Relaxed structures from a DFT study of Si3N4 (P63/m); β-Si3N4-type structure, in shear on (10-10) along [-12-10]

They can include metastable forms, forms that only their symmetry keeps from distorting, and reference structures, such as a clean host or a free molecule. Many lattices were held, and may come from another functional.

The crystal (Si3N4), relaxed in r2SCAN with its shear strain held at 1.4% and its other strains free:
{"group": "P2_1/m", "cell": {"a": 7.557, "b": 2.905, "c": 7.603, "beta": 119.39}, "sites": [["N", "2e", 0.0303, 0.25, 0.7021], ["N", "2e", 0.3013, 0.25, 0.333], ["N", "2e", 0.3296, 0.75, 0.0317], ["N", "2e", 0.3332, 0.75, 0.6679], ["Si", "2e", 0.1745, 0.75, 0.7712], ["Si", "2e", 0.2323, 0.75, 0.4084], ["Si", "2e", 0.4064, 0.25, 0.1756]]}

The crystal (Si3N4), relaxed in r2SCAN with its shear strain held at 3.5% and its other strains free:
{"group": "P2_1/m", "cell": {"a": 7.49, "b": 2.905, "c": 7.598, "beta": 118.45}, "sites": [["N", "2e", 0.167, 0.25, 0.8305], ["N", "2e", 0.1714, 0.25, 0.4675], ["N", "2e", 0.1955, 0.75, 0.163], ["N", "2e", 0.471, 0.75, 0.796], ["Si", "2e", 0.093, 0.75, 0.324], ["Si", "2e", 0.2656, 0.25, 0.0884], ["Si", "2e", 0.3269, 0.25, 0.7259]]}

The crystal (Si3N4), relaxed in r2SCAN with its shear strain held at 7% and its other strains free:
{"group": "P2_1/m", "cell": {"a": 7.379, "b": 2.907, "c": 7.582, "beta": 116.83}, "sites": [["N", "2e", 0.0265, 0.25, 0.7078], ["N", "2e", 0.3096, 0.25, 0.3434], ["N", "2e", 0.3271, 0.75, 0.0341], ["N", "2e", 0.3323, 0.75, 0.6723], ["Si", "2e", 0.1706, 0.75, 0.779], ["Si", "2e", 0.2375, 0.75, 0.4166], ["Si", "2e", 0.4083, 0.25, 0.1767]]}

The crystal (Si3N4), relaxed in r2SCAN with its shear strain held at 10.5% and its other strains free:
{"group": "P2_1/m", "cell": {"a": 7.27, "b": 2.91, "c": 7.555, "beta": 115.12}, "sites": [["N", "2e", 0.0239, 0.25, 0.7124], ["N", "2e", 0.314, 0.25, 0.3494], ["N", "2e", 0.326, 0.75, 0.0361], ["N", "2e", 0.3313, 0.75, 0.6749], ["Si", "2e", 0.1677, 0.75, 0.7842], ["Si", "2e", 0.2398, 0.75, 0.421], ["Si", "2e", 0.4097, 0.25, 0.1775]]}

The crystal (Si3N4), relaxed in r2SCAN with its shear strain held at 14% and its other strains free:
{"group": "P2_1/m", "cell": {"a": 7.164, "b": 2.915, "c": 7.521, "beta": 113.34}, "sites": [["N", "2e", 0.0211, 0.25, 0.7178], ["N", "2e", 0.3178, 0.25, 0.355], ["N", "2e", 0.3253, 0.75, 0.0383], ["N", "2e", 0.3301, 0.75, 0.6775], ["Si", "2e", 0.1647, 0.75, 0.7898], ["Si", "2e", 0.2413, 0.75, 0.4248], ["Si", "2e", 0.4115, 0.25, 0.1783]]}

The crystal (Si3N4), relaxed in r2SCAN with its shear strain held at 17.5% and its other strains free:
{"group": "P2_1/m", "cell": {"a": 7.064, "b": 2.92, "c": 7.475, "beta": 111.47}, "sites": [["N", "2e", 0.0179, 0.25, 0.7237], ["N", "2e", 0.3209, 0.25, 0.3599], ["N", "2e", 0.3252, 0.75, 0.0407], ["N", "2e", 0.3284, 0.75, 0.6796], ["Si", "2e", 0.1614, 0.75, 0.7954], ["Si", "2e", 0.242, 0.75, 0.4276], ["Si", "2e", 0.4139, 0.25, 0.1792]]}

The crystal (Si3N4), relaxed in r2SCAN with its shear strain held at 21% and its other strains free:
{"group": "P2_1/m", "cell": {"a": 6.97, "b": 2.925, "c": 7.423, "beta": 109.52}, "sites": [["N", "2e", 0.0147, 0.25, 0.7299], ["N", "2e", 0.3228, 0.25, 0.3636], ["N", "2e", 0.3261, 0.75, 0.0425], ["N", "2e", 0.3265, 0.75, 0.6812], ["Si", "2e", 0.1581, 0.75, 0.801], ["Si", "2e", 0.2418, 0.75, 0.4296], ["Si", "2e", 0.4169, 0.25, 0.1794]]}

The crystal (Si3N4), relaxed in r2SCAN with its shear strain held at 24.5% and its other strains free:
{"group": "P2_1/m", "cell": {"a": 6.886, "b": 2.932, "c": 7.359, "beta": 107.46}, "sites": [["N", "2e", 0.0115, 0.25, 0.7366], ["N", "2e", 0.3239, 0.25, 0.3661], ["N", "2e", 0.3244, 0.75, 0.6821], ["N", "2e", 0.3284, 0.75, 0.0436], ["Si", "2e", 0.1547, 0.75, 0.8064], ["Si", "2e", 0.2412, 0.75, 0.4305], ["Si", "2e", 0.4211, 0.25, 0.1788]]}

The crystal (Si3N4), relaxed in r2SCAN with its shear strain held at 28% and its other strains free:
{"group": "P2_1/m", "cell": {"a": 6.899, "b": 2.968, "c": 6.992, "beta": 103.86}, "sites": [["N", "2e", 0.0011, 0.25, 0.7673], ["N", "2e", 0.2975, 0.75, 0.66], ["N", "2e", 0.3309, 0.25, 0.3405], ["N", "2e", 0.3578, 0.75, 0.0216], ["Si", "2e", 0.1408, 0.75, 0.8116], ["Si", "2e", 0.2433, 0.75, 0.4035], ["Si", "2e", 0.4675, 0.25, 0.1639]]}

The crystal (Si3N4), relaxed in r2SCAN with its shear strain held at 26.25% and its other strains free:
{"group": "P2_1/m", "cell": {"a": 6.854, "b": 2.937, "c": 7.311, "beta": 106.33}, "sites": [["N", "2e", 0.169, 0.25, 0.4566], ["N", "2e", 0.1758, 0.75, 0.134], ["N", "2e", 0.1773, 0.25, 0.8184], ["N", "2e", 0.49, 0.75, 0.7594], ["Si", "2e", 0.0751, 0.75, 0.3223], ["Si", "2e", 0.2591, 0.25, 0.0703], ["Si", "2e", 0.3472, 0.25, 0.691]]}

The crystal (Si3N4), relaxed in r2SCAN with its shear strain held at 27.12% and its other strains free:
{"group": "P2_1/m", "cell": {"a": 6.896, "b": 2.966, "c": 6.998, "beta": 104.39}, "sites": [["N", "2e", 0.0006, 0.25, 0.7689], ["N", "2e", 0.2959, 0.75, 0.6605], ["N", "2e", 0.3327, 0.25, 0.3421], ["N", "2e", 0.3579, 0.75, 0.0228], ["Si", "2e", 0.1402, 0.75, 0.8125], ["Si", "2e", 0.2442, 0.75, 0.4039], ["Si", "2e", 0.4677, 0.25, 0.1642]]}

The crystal (Si3N4), relaxed in r2SCAN with its shear strain held at 26.69% and its other strains free:
{"group": "P2_1/m", "cell": {"a": 6.849, "b": 2.94, "c": 7.281, "beta": 105.96}, "sites": [["N", "2e", 0.1659, 0.25, 0.9574], ["N", "2e", 0.1754, 0.75, 0.6356], ["N", "2e", 0.1797, 0.25, 0.3199], ["N", "2e", 0.4908, 0.75, 0.2561], ["Si", "2e", 0.0713, 0.75, 0.8232], ["Si", "2e", 0.2593, 0.25, 0.5724], ["Si", "2e", 0.3481, 0.25, 0.1897]]}

The crystal (Si3N4), relaxed in PBEsol with its shear strain held at 1.4% and its other strains free:
{"group": "P2_1/m", "cell": {"a": 7.583, "b": 2.912, "c": 7.628, "beta": 119.39}, "sites": [["N", "2e", 0.1668, 0.25, 0.8322], ["N", "2e", 0.1706, 0.25, 0.4699], ["N", "2e", 0.1973, 0.75, 0.1673], ["N", "2e", 0.4714, 0.75, 0.7992], ["Si", "2e", 0.0932, 0.75, 0.3259], ["Si", "2e", 0.2658, 0.25, 0.0912], ["Si", "2e", 0.327, 0.25, 0.7305]]}

The crystal (Si3N4), relaxed in PBEsol with its shear strain held at 3.5% and its other strains free:
{"group": "P2_1/m", "cell": {"a": 7.514, "b": 2.912, "c": 7.624, "beta": 118.46}, "sites": [["N", "2e", 0.0273, 0.25, 0.7029], ["N", "2e", 0.3061, 0.25, 0.3368], ["N", "2e", 0.3285, 0.75, 0.0309], ["N", "2e", 0.3328, 0.75, 0.6695], ["Si", "2e", 0.1716, 0.75, 0.7725], ["Si", "2e", 0.2364, 0.75, 0.412], ["Si", "2e", 0.4075, 0.25, 0.1745]]}

The crystal (Si3N4), relaxed in PBEsol with its shear strain held at 7% and its other strains free:
{"group": "P2_1/m", "cell": {"a": 7.402, "b": 2.914, "c": 7.607, "beta": 116.83}, "sites": [["N", "2e", 0.1681, 0.25, 0.3278], ["N", "2e", 0.1729, 0.25, 0.9674], ["N", "2e", 0.1886, 0.75, 0.6568], ["N", "2e", 0.4753, 0.75, 0.293], ["Si", "2e", 0.091, 0.75, 0.8248], ["Si", "2e", 0.2604, 0.25, 0.583], ["Si", "2e", 0.3311, 0.25, 0.2224]]}

The crystal (Si3N4), relaxed in PBEsol with its shear strain held at 10.5% and its other strains free:
{"group": "P2_1/m", "cell": {"a": 7.292, "b": 2.918, "c": 7.579, "beta": 115.12}, "sites": [["N", "2e", 0.1693, 0.25, 0.3253], ["N", "2e", 0.1738, 0.25, 0.9653], ["N", "2e", 0.184, 0.75, 0.6508], ["N", "2e", 0.4779, 0.75, 0.288], ["Si", "2e", 0.0892, 0.75, 0.824], ["Si", "2e", 0.2581, 0.25, 0.5787], ["Si", "2e", 0.3339, 0.25, 0.2169]]}

The crystal (Si3N4), relaxed in PBEsol with its shear strain held at 14% and its other strains free:
{"group": "P2_1/m", "cell": {"a": 7.187, "b": 2.922, "c": 7.54, "beta": 113.32}, "sites": [["N", "2e", 0.1711, 0.25, 0.8229], ["N", "2e", 0.1741, 0.25, 0.4629], ["N", "2e", 0.1797, 0.75, 0.1451], ["N", "2e", 0.4809, 0.75, 0.7822], ["Si", "2e", 0.0868, 0.75, 0.323], ["Si", "2e", 0.2566, 0.25, 0.0752], ["Si", "2e", 0.3372, 0.25, 0.711]]}

The crystal (Si3N4), relaxed in PBEsol with its shear strain held at 17.5% and its other strains free:
{"group": "P2_1/m", "cell": {"a": 7.085, "b": 2.927, "c": 7.493, "beta": 111.45}, "sites": [["N", "2e", 0.1731, 0.25, 0.8211], ["N", "2e", 0.1736, 0.25, 0.4607], ["N", "2e", 0.1765, 0.75, 0.1404], ["N", "2e", 0.4843, 0.75, 0.7758], ["Si", "2e", 0.0839, 0.75, 0.3224], ["Si", "2e", 0.256, 0.25, 0.0727], ["Si", "2e", 0.3405, 0.25, 0.7051]]}

The crystal (Si3N4), relaxed in PBEsol with its shear strain held at 21% and its other strains free:
{"group": "P2_1/m", "cell": {"a": 6.987, "b": 2.934, "c": 7.435, "beta": 109.48}, "sites": [["N", "2e", 0.1721, 0.25, 0.959], ["N", "2e", 0.1743, 0.75, 0.6369], ["N", "2e", 0.1756, 0.25, 0.3199], ["N", "2e", 0.4877, 0.75, 0.2684], ["Si", "2e", 0.08, 0.75, 0.8224], ["Si", "2e", 0.2562, 0.25, 0.5712], ["Si", "2e", 0.344, 0.25, 0.1991]]}

The crystal (Si3N4), relaxed in PBEsol with its shear strain held at 28% and its other strains free:
{"group": "P2_1/m", "cell": {"a": 6.886, "b": 2.979, "c": 6.991, "beta": 103.83}, "sites": [["N", "2e", 0.0034, 0.75, 0.2254], ["N", "2e", 0.2924, 0.75, 0.6611], ["N", "2e", 0.3355, 0.25, 0.3442], ["N", "2e", 0.3584, 0.75, 0.0234], ["Si", "2e", 0.1372, 0.75, 0.8171], ["Si", "2e", 0.2445, 0.75, 0.404], ["Si", "2e", 0.4709, 0.25, 0.1644]]}

The crystal (Si3N4), relaxed in PBEsol with its shear strain held at 26.25% and its other strains free:
{"group": "P2_1/m", "cell": {"a": 6.94, "b": 2.972, "c": 7.029, "beta": 104.86}, "sites": [["N", "2e", 0.1419, 0.25, 0.9784], ["N", "2e", 0.1658, 0.75, 0.6589], ["N", "2e", 0.2045, 0.25, 0.3405], ["N", "2e", 0.4999, 0.25, 0.7679], ["Si", "2e", 0.0315, 0.75, 0.8359], ["Si", "2e", 0.2548, 0.25, 0.597], ["Si", "2e", 0.36, 0.25, 0.189]]}

The crystal (Si3N4), relaxed in PBEsol with its shear strain held at 25.38% and its other strains free:
{"group": "P2_1/m", "cell": {"a": 6.956, "b": 2.969, "c": 7.043, "beta": 105.38}, "sites": [["N", "2e", 0.0006, 0.25, 0.766], ["N", "2e", 0.2965, 0.75, 0.6597], ["N", "2e", 0.3347, 0.25, 0.341], ["N", "2e", 0.3581, 0.75, 0.0216], ["Si", "2e", 0.1406, 0.75, 0.8091], ["Si", "2e", 0.2461, 0.75, 0.4031], ["Si", "2e", 0.4674, 0.25, 0.1638]]}

The crystal (Si3N4), relaxed in PBEsol with its shear strain held at 24.94% and its other strains free:
{"group": "P2_1/m", "cell": {"a": 6.955, "b": 2.969, "c": 7.044, "beta": 105.63}, "sites": [["N", "2e", 0.0004, 0.25, 0.7672], ["N", "2e", 0.2954, 0.75, 0.6598], ["N", "2e", 0.3353, 0.25, 0.3418], ["N", "2e", 0.3584, 0.75, 0.0224], ["Si", "2e", 0.1406, 0.75, 0.81], ["Si", "2e", 0.2461, 0.75, 0.4031], ["Si", "2e", 0.4673, 0.25, 0.1642]]}

The crystal (Si3N4), relaxed in PBEsol with its shear strain held at 24.5% and its other strains free:
{"group": "P2_1/m", "cell": {"a": 6.911, "b": 2.945, "c": 7.328, "beta": 107.22}, "sites": [["N", "2e", 0.1651, 0.25, 0.4597], ["N", "2e", 0.1724, 0.75, 0.1376], ["N", "2e", 0.1814, 0.25, 0.8218], ["N", "2e", 0.4917, 0.75, 0.7577], ["Si", "2e", 0.0701, 0.75, 0.3245], ["Si", "2e", 0.2569, 0.25, 0.0741], ["Si", "2e", 0.3484, 0.25, 0.6929]]}

The crystal (Si3N4), relaxed in RPBE with its shear strain held at 1.4% and its other strains free:
{"group": "P2_1/m", "cell": {"a": 7.65, "b": 2.938, "c": 7.696, "beta": 119.39}, "sites": [["N", "2e", 0.0305, 0.25, 0.7027], ["N", "2e", 0.3007, 0.25, 0.3326], ["N", "2e", 0.3293, 0.75, 0.0319], ["N", "2e", 0.3332, 0.75, 0.6678], ["Si", "2e", 0.1747, 0.75, 0.7714], ["Si", "2e", 0.232, 0.75, 0.4083], ["Si", "2e", 0.4064, 0.25, 0.1758]]}

The crystal (Si3N4), relaxed in RPBE with its shear strain held at 3.5% and its other strains free:
{"group": "P2_1/m", "cell": {"a": 7.581, "b": 2.939, "c": 7.691, "beta": 118.46}, "sites": [["N", "2e", 0.0292, 0.25, 0.2047], ["N", "2e", 0.3039, 0.25, 0.8365], ["N", "2e", 0.3284, 0.75, 0.5326], ["N", "2e", 0.3329, 0.75, 0.1693], ["Si", "2e", 0.1734, 0.75, 0.2742], ["Si", "2e", 0.2341, 0.75, 0.9113], ["Si", "2e", 0.4071, 0.25, 0.6761]]}

The crystal (Si3N4), relaxed in RPBE with its shear strain held at 7% and its other strains free:
{"group": "P2_1/m", "cell": {"a": 7.468, "b": 2.941, "c": 7.675, "beta": 116.83}, "sites": [["N", "2e", 0.0268, 0.25, 0.7085], ["N", "2e", 0.3089, 0.25, 0.3426], ["N", "2e", 0.327, 0.75, 0.0341], ["N", "2e", 0.3323, 0.75, 0.6719], ["Si", "2e", 0.1708, 0.75, 0.7789], ["Si", "2e", 0.2372, 0.75, 0.4161], ["Si", "2e", 0.4084, 0.25, 0.1766]]}

The crystal (Si3N4), relaxed in RPBE with its shear strain held at 10.5% and its other strains free:
{"group": "P2_1/m", "cell": {"a": 7.359, "b": 2.944, "c": 7.647, "beta": 115.12}, "sites": [["N", "2e", 0.0242, 0.25, 0.213], ["N", "2e", 0.3132, 0.25, 0.8484], ["N", "2e", 0.3261, 0.75, 0.536], ["N", "2e", 0.3313, 0.75, 0.1744], ["Si", "2e", 0.1681, 0.75, 0.284], ["Si", "2e", 0.2394, 0.75, 0.9203], ["Si", "2e", 0.41, 0.25, 0.6773]]}

The crystal (Si3N4), relaxed in RPBE with its shear strain held at 14% and its other strains free:
{"group": "P2_1/m", "cell": {"a": 7.254, "b": 2.948, "c": 7.612, "beta": 113.33}, "sites": [["N", "2e", 0.0212, 0.25, 0.2182], ["N", "2e", 0.3173, 0.25, 0.8539], ["N", "2e", 0.3257, 0.75, 0.538], ["N", "2e", 0.3299, 0.75, 0.1767], ["Si", "2e", 0.1651, 0.75, 0.2893], ["Si", "2e", 0.2409, 0.75, 0.9237], ["Si", "2e", 0.4121, 0.25, 0.678]]}

The crystal (Si3N4), relaxed in RPBE with its shear strain held at 17.5% and its other strains free:
{"group": "P2_1/m", "cell": {"a": 7.154, "b": 2.954, "c": 7.565, "beta": 111.45}, "sites": [["N", "2e", 0.0182, 0.25, 0.7243], ["N", "2e", 0.3205, 0.25, 0.3588], ["N", "2e", 0.3258, 0.75, 0.0402], ["N", "2e", 0.3282, 0.75, 0.6787], ["Si", "2e", 0.1618, 0.75, 0.7949], ["Si", "2e", 0.2415, 0.75, 0.4264], ["Si", "2e", 0.4147, 0.25, 0.1787]]}

The crystal (Si3N4), relaxed in RPBE with its shear strain held at 21% and its other strains free:
{"group": "P2_1/m", "cell": {"a": 7.06, "b": 2.96, "c": 7.511, "beta": 109.49}, "sites": [["N", "2e", 0.015, 0.25, 0.2304], ["N", "2e", 0.3225, 0.25, 0.8624], ["N", "2e", 0.3264, 0.75, 0.1802], ["N", "2e", 0.3268, 0.75, 0.5417], ["Si", "2e", 0.1586, 0.75, 0.3002], ["Si", "2e", 0.2415, 0.75, 0.9283], ["Si", "2e", 0.4179, 0.25, 0.6786]]}

The crystal (Si3N4), relaxed in RPBE with its shear strain held at 24.5% and its other strains free:
{"group": "P2_1/m", "cell": {"a": 6.981, "b": 2.968, "c": 7.438, "beta": 107.39}, "sites": [["N", "2e", 0.0118, 0.25, 0.737], ["N", "2e", 0.3233, 0.25, 0.3638], ["N", "2e", 0.3241, 0.75, 0.6805], ["N", "2e", 0.3298, 0.75, 0.0421], ["Si", "2e", 0.1551, 0.75, 0.8051], ["Si", "2e", 0.2409, 0.75, 0.4283], ["Si", "2e", 0.4229, 0.25, 0.1774]]}

The crystal (Si3N4), relaxed in RPBE with its shear strain held at 28% and its other strains free:
{"group": "P2_1/m", "cell": {"a": 7.007, "b": 3.002, "c": 7.084, "beta": 103.84}, "sites": [["N", "2e", 0.002, 0.25, 0.7634], ["N", "2e", 0.2997, 0.75, 0.6586], ["N", "2e", 0.3292, 0.25, 0.3376], ["N", "2e", 0.3575, 0.75, 0.019], ["Si", "2e", 0.1416, 0.75, 0.8076], ["Si", "2e", 0.243, 0.75, 0.402], ["Si", "2e", 0.4676, 0.25, 0.1629]]}

The crystal (Si3N4), relaxed in RPBE with its shear strain held at 26.25% and its other strains free:
{"group": "P2_1/m", "cell": {"a": 7.024, "b": 2.997, "c": 7.111, "beta": 104.9}, "sites": [["N", "2e", 0.0029, 0.25, 0.7624], ["N", "2e", 0.2998, 0.75, 0.6589], ["N", "2e", 0.3305, 0.25, 0.3382], ["N", "2e", 0.3577, 0.75, 0.0197], ["Si", "2e", 0.1426, 0.75, 0.8061], ["Si", "2e", 0.2442, 0.75, 0.4022], ["Si", "2e", 0.4659, 0.25, 0.163]]}

The crystal (Si3N4), relaxed in RPBE with its shear strain held at 25.38% and its other strains free:
{"group": "P2_1/m", "cell": {"a": 6.965, "b": 2.97, "c": 7.41, "beta": 106.8}, "sites": [["N", "2e", 0.0111, 0.25, 0.2393], ["N", "2e", 0.323, 0.75, 0.1798], ["N", "2e", 0.3233, 0.25, 0.8631], ["N", "2e", 0.3318, 0.75, 0.5418], ["Si", "2e", 0.1542, 0.75, 0.3063], ["Si", "2e", 0.2406, 0.75, 0.9274], ["Si", "2e", 0.4254, 0.25, 0.6767]]}

The crystal (Si3N4), relaxed in RPBE with its shear strain held at 25.81% and its other strains free:
{"group": "P2_1/m", "cell": {"a": 6.961, "b": 2.974, "c": 7.376, "beta": 106.42}, "sites": [["N", "2e", 0.0101, 0.25, 0.7424], ["N", "2e", 0.3206, 0.75, 0.6781], ["N", "2e", 0.324, 0.25, 0.3614], ["N", "2e", 0.3349, 0.75, 0.0406], ["Si", "2e", 0.153, 0.75, 0.8073], ["Si", "2e", 0.2407, 0.75, 0.4251], ["Si", "2e", 0.4294, 0.25, 0.1756]]}
